Relaxed structures: Mo10Si6C

In Mo10Si6C, every Mo atom was replaced by V or Hf. Each began in the structure of Mo10Si6C, and the atoms and the lattice relaxed within its symmetry.

V10Si6C (P-31m), relaxed in PBEsol (Quantum ESPRESSO):
{"group": "P-31m", "cell": {"a": 7.067, "c": 4.776}, "sites": [["C", "1a", 0, 0, 0], ["Si", "6k", 0, 0.4009, 0.7435], ["V", "2c", "1/3", "2/3", 0], ["V", "2d", "1/3", "2/3", 0.5], ["V", "6k", 0, 0.2376, 0.2451]]}

Hf10Si6C (P-31m), relaxed in PBEsol (Quantum ESPRESSO):
{"group": "P-31m", "cell": {"a": 7.804, "c": 5.483}, "sites": [["C", "1a", 0, 0, 0], ["Hf", "2c", "1/3", "2/3", 0], ["Hf", "2d", "1/3", "2/3", 0.5], ["Hf", "6k", 0, 0.2413, 0.2429], ["Si", "6k", 0, 0.3988, 0.7494]]}

V10Si6C (P-31m), held on the lattice of Mo10Si6C, relaxed in r2SCAN (VASP):
{"group": "P-31m", "cell": {"a": 7.313, "c": 5.053}, "sites": [["C", "1a", 0, 0, 0], ["Si", "6k", 0, 0.4016, 0.7398], ["V", "2c", "1/3", "2/3", 0], ["V", "2d", "1/3", "2/3", 0.5], ["V", "6k", 0, 0.2365, 0.2364]]}

V10Si6C (P-31m), held on the lattice of Mo10Si6C, relaxed in PBEsol (Quantum ESPRESSO):
{"group": "P-31m", "cell": {"a": 7.273, "c": 5.025}, "sites": [["C", "1a", 0, 0, 0], ["Si", "6k", 0, 0.4012, 0.7412], ["V", "2c", "1/3", "2/3", 0], ["V", "2d", "1/3", "2/3", 0.5], ["V", "6k", 0, 0.2363, 0.2359]]}
